Relaxed structures: BaMgLa2O5

In BaMgLa2O5, one Ba atom in 5 was replaced by K, Sr or Cs. All runs used one cell of 45 atoms, in which the atoms and the lattice relaxed.

BaMgLa2O5 (Immm), relaxed in r2SCAN+SOC:
{"group": "Immm", "cell": {"a": 3.889, "b": 6.053, "c": 11.904}, "sites": [["Ba", "2a", 0, 0, 0], ["La", "4j", 0, 0.5, 0.2042], ["Mg", "2c", 0, 0, 0.5], ["O", "2d", 0, 0.5, 0], ["O", "8l", 0, 0.241, 0.3584]]}

K substituting for Ba in BaMgLa2O5 (Immm), 1 in 5, relaxed in r2SCAN:
{"group": "C2/m", "cell": {"a": 13.182, "b": 11.855, "c": 9.889, "beta": 114.75}, "sites": [["Ba", "4i", 0.103, 0.5, 0.3987], ["Ba", "4i", 0.1919, 0, 0.8085], ["K", "2a", 0, 0, 0], ["La", "4h", 0, 0.2063, 0.5], ["La", "8j", 0.0994, 0.2936, 0.9004], ["La", "8j", 0.1995, 0.204, 0.2988], ["Mg", "2b", 0, 0.5, 0], ["Mg", "4i", 0.1004, 0, 0.4008], ["Mg", "4i", 0.1986, 0.5, 0.7984], ["O", "2c", 0, 0, 0.5], ["O", "4i", 0.0988, 0.5, 0.899], ["O", "4i", 0.2061, 0, 0.3094], ["O", "8j", 0.0038, 0.1432, 0.2612], ["O", "8j", 0.0956, 0.3574, 0.1435], ["O", "8j", 0.1034, 0.3587, 0.656], ["O", "8j", 0.197, 0.1432, 0.5454], ["O", "8j", 0.2088, 0.1434, 0.0567]]}

K substituting for Ba in BaMgLa2O5 (Immm), 1 in 5, relaxed in PBEsol (doubtful: it relaxed to a cell whose proportions differ from the given one's by over 8%):
{"group": "C2/m", "cell": {"a": 13.106, "b": 11.775, "c": 9.826, "beta": 114.95}, "sites": [["Ba", "4i", 0.1041, 0.5, 0.3982], ["Ba", "4i", 0.1903, 0, 0.8103], ["K", "2a", 0, 0, 0], ["La", "4h", 0, 0.2063, 0.5], ["La", "8j", 0.0994, 0.2937, 0.9004], ["La", "8j", 0.1996, 0.2042, 0.2989], ["Mg", "2b", 0, 0.5, 0], ["Mg", "4i", 0.1009, 0, 0.4015], ["Mg", "4i", 0.1981, 0.5, 0.7976], ["O", "2c", 0, 0, 0.5], ["O", "4i", 0.0994, 0.5, 0.8997], ["O", "4i", 0.2072, 0, 0.3109], ["O", "8j", 0.0033, 0.1434, 0.2606], ["O", "8j", 0.0954, 0.3568, 0.1442], ["O", "8j", 0.1032, 0.3579, 0.6561], ["O", "8j", 0.1973, 0.1439, 0.5453], ["O", "8j", 0.2084, 0.1437, 0.0561]]}

K substituting for Ba in BaMgLa2O5 (Immm), 1 in 5, relaxed in r2SCAN+SOC:
{"group": "C2/m", "cell": {"a": 13.182, "b": 11.856, "c": 9.889, "beta": 114.75}, "sites": [["Ba", "4i", 0.1032, 0.5, 0.3985], ["Ba", "4i", 0.1918, 0, 0.8086], ["K", "2a", 0, 0, 0], ["La", "4h", 0, 0.2062, 0.5], ["La", "8j", 0.0994, 0.2936, 0.9004], ["La", "8j", 0.1996, 0.204, 0.2987], ["Mg", "2b", 0, 0.5, 0], ["Mg", "4i", 0.1004, 0, 0.4009], ["Mg", "4i", 0.1985, 0.5, 0.7984], ["O", "2c", 0, 0, 0.5], ["O", "4i", 0.0987, 0.5, 0.8989], ["O", "4i", 0.2061, 0, 0.3093], ["O", "8j", 0.0038, 0.1432, 0.2612], ["O", "8j", 0.0956, 0.3574, 0.1435], ["O", "8j", 0.1034, 0.3586, 0.656], ["O", "8j", 0.197, 0.1432, 0.5453], ["O", "8j", 0.2088, 0.1433, 0.0567]]}

K substituting for Ba in BaMgLa2O5 (Immm), 1 in 5, relaxed in HSE06:
{"group": "C2/m", "cell": {"a": 13.16, "b": 11.846, "c": 9.868, "beta": 114.75}, "sites": [["Ba", "4i", 0.105, 0.5, 0.3978], ["Ba", "4i", 0.1894, 0, 0.8113], ["K", "2a", 0, 0, 0], ["La", "4h", 0, 0.2061, 0.5], ["La", "8j", 0.0995, 0.294, 0.9005], ["La", "8j", 0.1996, 0.2039, 0.2988], ["Mg", "2b", 0, 0.5, 0], ["Mg", "4i", 0.1009, 0, 0.4017], ["Mg", "4i", 0.1971, 0.5, 0.7962], ["O", "2c", 0, 0, 0.5], ["O", "4i", 0.0994, 0.5, 0.8998], ["O", "4i", 0.207, 0, 0.3106], ["O", "8j", 0.0037, 0.1439, 0.2611], ["O", "8j", 0.0951, 0.3563, 0.1438], ["O", "8j", 0.1036, 0.3575, 0.6566], ["O", "8j", 0.197, 0.1444, 0.5449], ["O", "8j", 0.2085, 0.1442, 0.0564]]}

Sr substituting for Ba in BaMgLa2O5 (Immm), 1 in 5, relaxed in r2SCAN (doubtful: the result may have an error that comes from the set-up or the analysis):
45
Lattice="5.8549 -3.0276 -5.9457 -5.8549 3.0276 -5.9457 7.7983 6.0391 0" pbc="T T T"
O 1.865 1.529 -10.257
O 5.789 4.466 -10.187
La -0.041 3.019 -9.472
La 3.864 3.029 -9.465
La 7.765 3.021 -9.469
La 1.913 0.002 -8.375
La 5.823 6.043 -8.366
O 3.838 -1.442 -7.647
O 7.76 1.429 -7.645
O -0.03 1.461 -7.624
O 3.838 1.462 -7.638
O -0.045 4.591 -7.628
O 3.859 4.606 -7.63
O 7.751 4.59 -7.634
O 3.832 7.533 -7.581
O 1.928 -0.005 -5.941
Mg 3.877 -0.01 -5.941
O 5.819 0.047 -5.941
Mg 7.777 -0.026 -5.941
O 9.73 -0.015 -5.941
Sr -5.359 2.982 -5.941
Ba -1.701 3.029 -5.941
Ba 2.132 3.013 -5.941
Ba 6.05 3.002 -5.941
Ba 10.024 3.023 -5.941
Mg 3.882 6.039 -5.941
O 5.832 6.05 -5.941
Mg 7.785 6.025 -5.941
Mg -0.022 6.067 -5.941
O 1.923 6.063 -5.941
O -0.03 1.461 -4.258
O -0.045 4.591 -4.255
O 3.859 4.606 -4.253
O 3.832 7.533 -4.302
O 3.838 -1.442 -4.235
O 7.76 1.429 -4.237
O 3.838 1.462 -4.244
O 7.751 4.59 -4.248
La 1.913 0.002 -3.507
La 5.823 6.043 -3.517
La -0.041 3.019 -2.41
La 3.864 3.029 -2.418
La 7.765 3.021 -2.414
O 5.789 4.466 -1.696
O 1.865 1.529 -1.625

Sr substituting for Ba in BaMgLa2O5 (Immm), 1 in 5, relaxed in PBEsol (doubtful: it relaxed to a cell whose proportions differ from the given one's by over 8%):
45
Lattice="5.838 -3.0059 -5.9072 -5.838 3.0059 -5.9072 7.7706 5.9857 0" pbc="T T T"
O 1.841 1.516 -10.182
O 5.749 4.429 -10.109
La -0.049 2.995 -9.411
La 3.842 3.004 -9.404
La 7.732 2.993 -9.408
La 1.9 0.002 -8.321
La 5.793 5.992 -8.309
O 3.816 -1.431 -7.604
O 7.727 1.417 -7.605
O -0.045 1.451 -7.582
O 3.809 1.45 -7.598
O 7.714 4.546 -7.593
O -0.055 4.554 -7.585
O 3.821 4.562 -7.584
O 3.82 7.465 -7.545
O 1.918 0 -5.903
Mg 3.861 -0.005 -5.903
Mg 7.748 -0.036 -5.903
O 9.694 -0.027 -5.903
O 5.796 0.077 -5.903
Sr -5.275 2.935 -5.903
Ba -1.623 3.003 -5.903
Ba 2.2 2.975 -5.903
Ba 6.112 2.965 -5.903
Ba 10.059 2.994 -5.903
Mg -0.03 6.012 -5.903
O 1.909 6.046 -5.903
Mg 3.863 5.972 -5.903
O 5.806 5.988 -5.903
Mg 7.754 5.971 -5.903
O 3.82 7.465 -4.26
O 3.816 -1.431 -4.202
O 7.727 1.417 -4.201
O -0.045 1.451 -4.224
O 3.809 1.45 -4.208
O 7.714 4.546 -4.212
O -0.055 4.554 -4.221
O 3.821 4.562 -4.222
La 1.9 0.002 -3.485
La 5.793 5.992 -3.497
La -0.049 2.995 -2.394
La 3.842 3.004 -2.401
La 7.732 2.993 -2.397
O 5.749 4.429 -1.697
O 1.841 1.516 -1.624

Sr substituting for Ba in BaMgLa2O5 (Immm), 1 in 5, relaxed in r2SCAN+SOC (doubtful: the result may have an error that comes from the set-up or the analysis):
45
Lattice="5.8547 -3.0272 -5.9453 -5.8547 3.0272 -5.9453 7.7985 6.0392 0" pbc="T T T"
O 1.865 1.53 -10.256
O 5.789 4.466 -10.186
La -0.041 3.018 -9.471
La 3.864 3.028 -9.464
La 7.765 3.021 -9.468
La 1.913 0.002 -8.375
La 5.823 6.043 -8.365
O 3.838 -1.442 -7.647
O 7.759 1.43 -7.644
O -0.03 1.461 -7.623
O 3.838 1.462 -7.637
O -0.045 4.591 -7.627
O 3.859 4.606 -7.63
O 7.751 4.59 -7.634
O 3.832 7.533 -7.58
O 1.929 -0.006 -5.941
Mg 3.877 -0.009 -5.941
O 5.819 0.045 -5.941
Mg 7.777 -0.025 -5.941
O 9.73 -0.015 -5.941
Sr -5.359 2.984 -5.941
Ba -1.701 3.029 -5.941
Ba 2.132 3.013 -5.941
Ba 6.05 3.003 -5.941
Ba 10.024 3.023 -5.941
Mg 3.882 6.04 -5.941
O 5.832 6.05 -5.941
Mg 7.785 6.026 -5.941
Mg -0.022 6.067 -5.941
O 1.923 6.061 -5.941
O -0.03 1.461 -4.258
O -0.045 4.591 -4.254
O 3.859 4.606 -4.252
O 3.832 7.533 -4.302
O 3.838 -1.442 -4.235
O 7.759 1.43 -4.237
O 3.838 1.462 -4.244
O 7.751 4.59 -4.248
La 1.913 0.002 -3.507
La 5.823 6.043 -3.516
La -0.041 3.018 -2.411
La 3.864 3.028 -2.418
La 7.765 3.021 -2.414
O 5.789 4.466 -1.696
O 1.865 1.53 -1.626

Sr substituting for Ba in BaMgLa2O5 (Immm), 1 in 5, relaxed in HSE06 (doubtful: the result may have an error that comes from the set-up or the analysis):
45
Lattice="5.8596 -3.0223 -5.9386 -5.8596 3.0223 -5.9386 7.8081 6.0354 0" pbc="T T T"
O 1.856 1.535 -10.23
O 5.781 4.458 -10.162
La -0.051 3.014 -9.464
La 3.859 3.028 -9.458
La 7.762 3.02 -9.463
La 1.904 0.002 -8.361
La 5.82 6.036 -8.349
O 3.826 -1.436 -7.656
O 7.747 1.429 -7.649
O -0.047 1.454 -7.629
O 3.822 1.459 -7.639
O -0.065 4.588 -7.633
O 3.847 4.606 -7.636
O 7.744 4.589 -7.639
O 3.823 7.52 -7.583
O 1.924 -0.013 -5.934
Mg 3.874 0.01 -5.934
O 5.817 0.046 -5.934
Mg 7.779 -0.022 -5.934
O 9.732 -0.009 -5.934
Sr -5.268 2.994 -5.934
Ba -1.602 3.025 -5.934
Ba 2.244 3.022 -5.934
Ba 6.17 3.002 -5.934
Ba 10.138 3.03 -5.934
O 1.918 6.034 -5.934
Mg 3.881 6.04 -5.934
O 5.833 6.04 -5.934
Mg 7.79 6.025 -5.934
Mg -0.028 6.054 -5.934
O 3.823 7.52 -4.285
O 3.826 -1.436 -4.213
O 7.747 1.429 -4.219
O -0.047 1.454 -4.24
O 3.822 1.459 -4.229
O -0.065 4.588 -4.235
O 3.847 4.606 -4.232
O 7.744 4.589 -4.229
La 1.904 0.002 -3.507
La 5.82 6.036 -3.519
La -0.051 3.014 -2.404
La 3.859 3.028 -2.41
La 7.762 3.02 -2.405
O 5.781 4.458 -1.706
O 1.856 1.535 -1.638

Cs substituting for Ba in BaMgLa2O5 (Immm), 1 in 5, relaxed in r2SCAN:
{"group": "C2/m", "cell": {"a": 13.23, "b": 11.857, "c": 9.93, "beta": 114.73}, "sites": [["Ba", "4i", 0.1015, 0.5, 0.4007], ["Ba", "4i", 0.1965, 0, 0.8042], ["Cs", "2a", 0, 0, 0], ["La", "4h", 0, 0.2072, 0.5], ["La", "8j", 0.0998, 0.2938, 0.9003], ["La", "8j", 0.1997, 0.2045, 0.2992], ["Mg", "2b", 0, 0.5, 0], ["Mg", "4i", 0.1023, 0, 0.4047], ["Mg", "4i", 0.1963, 0.5, 0.795], ["O", "2c", 0, 0, 0.5], ["O", "4i", 0.0979, 0.5, 0.8976], ["O", "4i", 0.2073, 0, 0.3119], ["O", "8j", 0.0051, 0.1464, 0.2657], ["O", "8j", 0.0965, 0.3574, 0.1424], ["O", "8j", 0.1033, 0.3601, 0.6541], ["O", "8j", 0.1978, 0.1424, 0.5478], ["O", "8j", 0.212, 0.146, 0.0595]]}

Cs substituting for Ba in BaMgLa2O5 (Immm), 1 in 5, relaxed in PBEsol (doubtful: it relaxed to a cell whose proportions differ from the given one's by over 8%):
{"group": "C2/m", "cell": {"a": 13.145, "b": 11.776, "c": 9.861, "beta": 114.92}, "sites": [["Ba", "4i", 0.1018, 0.5, 0.4013], ["Ba", "4i", 0.1964, 0, 0.8039], ["Cs", "2a", 0, 0, 0], ["La", "4h", 0, 0.207, 0.5], ["La", "8j", 0.0997, 0.2938, 0.9003], ["La", "8j", 0.1998, 0.2046, 0.2993], ["Mg", "2b", 0, 0.5, 0], ["Mg", "4i", 0.1019, 0, 0.4038], ["Mg", "4i", 0.197, 0.5, 0.796], ["O", "2c", 0, 0, 0.5], ["O", "4i", 0.0986, 0.5, 0.8986], ["O", "4i", 0.2082, 0, 0.313], ["O", "8j", 0.0047, 0.1464, 0.265], ["O", "8j", 0.0965, 0.357, 0.1431], ["O", "8j", 0.103, 0.3594, 0.654], ["O", "8j", 0.1979, 0.1429, 0.5479], ["O", "8j", 0.2114, 0.1465, 0.0591]]}

Cs substituting for Ba in BaMgLa2O5 (Immm), 1 in 5, relaxed in r2SCAN+SOC:
{"group": "C2/m", "cell": {"a": 13.233, "b": 11.855, "c": 9.931, "beta": 114.73}, "sites": [["Ba", "4i", 0.1018, 0.5, 0.4004], ["Ba", "4i", 0.1964, 0, 0.8044], ["Cs", "2a", 0, 0, 0], ["La", "4h", 0, 0.2072, 0.5], ["La", "8j", 0.0998, 0.2938, 0.9002], ["La", "8j", 0.1997, 0.2045, 0.2992], ["Mg", "2b", 0, 0.5, 0], ["Mg", "4i", 0.1024, 0, 0.4049], ["Mg", "4i", 0.1962, 0.5, 0.7949], ["O", "2c", 0, 0, 0.5], ["O", "4i", 0.098, 0.5, 0.8977], ["O", "4i", 0.2074, 0, 0.312], ["O", "8j", 0.0051, 0.1463, 0.2657], ["O", "8j", 0.0964, 0.3575, 0.1425], ["O", "8j", 0.1033, 0.36, 0.6543], ["O", "8j", 0.1978, 0.1423, 0.5478], ["O", "8j", 0.212, 0.146, 0.0595]]}

Cs substituting for Ba in BaMgLa2O5 (Immm), 1 in 5, relaxed in HSE06:
{"group": "C2/m", "cell": {"a": 13.202, "b": 11.848, "c": 9.906, "beta": 114.72}, "sites": [["Ba", "4i", 0.1023, 0.5, 0.4014], ["Ba", "4i", 0.1959, 0, 0.8049], ["Cs", "2a", 0, 0, 0], ["La", "4h", 0, 0.207, 0.5], ["La", "8j", 0.0999, 0.2941, 0.9004], ["La", "8j", 0.1996, 0.2045, 0.2991], ["Mg", "2b", 0, 0.5, 0], ["Mg", "4i", 0.1025, 0, 0.4052], ["Mg", "4i", 0.1958, 0.5, 0.7939], ["O", "2c", 0, 0, 0.5], ["O", "4i", 0.0985, 0.5, 0.8982], ["O", "4i", 0.2077, 0, 0.3127], ["O", "8j", 0.005, 0.1475, 0.2655], ["O", "8j", 0.0963, 0.3566, 0.1423], ["O", "8j", 0.1034, 0.3595, 0.6541], ["O", "8j", 0.1978, 0.1433, 0.5477], ["O", "8j", 0.2117, 0.1471, 0.0596]]}
